Relaxed surfaces of LiAcBi (P4/nmm)

Miller indices refer to the conventional cell with roughly a = 4.7 Å, c = 8.1 Å. A slab's termination, or an adsorbate's site, needn't be the most stable one. Unless it was free, the lattice is the bulk crystal's, which may come from another functional.

A (001) slab (4 Ac, 4 Bi and 4 Li atoms), relaxed in RPBE:
12
Lattice="4.8104 0 0 0 9.6209 0 0 0 21.1982" pbc="T T F"
Ac 3.608 3.608 8.008
Ac 3.608 8.418 8.008
Bi 1.203 1.203 8.826
Bi 1.203 6.013 8.826
Li 3.608 1.203 10.599
Li 1.203 3.608 10.599
Li 3.608 6.013 10.599
Li 1.203 8.418 10.599
Bi 3.608 3.608 12.373
Bi 3.608 8.418 12.373
Ac 1.203 1.203 13.19
Ac 1.203 6.013 13.19

A (001) slab with C added as an adsorbate (8 Ac, 8 Bi, 1 C and 8 Li atoms), relaxed in RPBE with the first 16 atoms held:
25
Lattice="9.6209 0 0 0 9.6209 0 0 0 21.1982" pbc="T T F"
Ac 3.608 3.608 6.758
Ac 8.418 3.608 6.758
Ac 3.608 8.418 6.758
Ac 8.418 8.418 6.758
Bi 1.203 1.203 7.576
Bi 6.013 1.203 7.576
Bi 1.203 6.013 7.576
Bi 6.013 6.013 7.576
Li 3.608 1.203 9.349
Li 8.418 1.203 9.349
Li 1.203 3.608 9.349
Li 6.013 3.608 9.349
Li 3.608 6.013 9.349
Li 8.418 6.013 9.349
Li 1.203 8.418 9.349
Li 6.013 8.418 9.349
Bi 3.649 3.567 10.557
Bi 8.354 8.482 10.839
Bi 8.441 3.592 11.109
Bi 3.623 8.396 11.109
Ac 6.035 1.181 11.823
Ac 1.028 6.187 12.042
Ac 1.849 2.571 13.187
Ac 4.645 5.366 13.187
C 2.369 4.847 13.595

A (001) slab (8 Ac, 8 Bi and 8 Li atoms), relaxed in RPBE with the first 16 atoms held:
24
Lattice="9.6209 0 0 0 9.6209 0 0 0 21.1982" pbc="T T F"
Ac 3.608 3.608 6.758
Ac 8.418 3.608 6.758
Ac 3.608 8.418 6.758
Ac 8.418 8.418 6.758
Bi 1.203 1.203 7.576
Bi 6.013 1.203 7.576
Bi 1.203 6.013 7.576
Bi 6.013 6.013 7.576
Li 3.608 1.203 9.349
Li 8.418 1.203 9.349
Li 1.203 3.608 9.349
Li 6.013 3.608 9.349
Li 3.608 6.013 9.349
Li 8.418 6.013 9.349
Li 1.203 8.418 9.349
Li 6.013 8.418 9.349
Bi 3.608 3.608 11.111
Bi 8.417 3.608 11.117
Bi 3.608 8.419 11.117
Bi 8.418 8.419 11.119
Ac 1.203 1.204 11.917
Ac 6.012 1.203 11.915
Ac 1.203 6.013 11.915
Ac 6.011 6.013 11.917
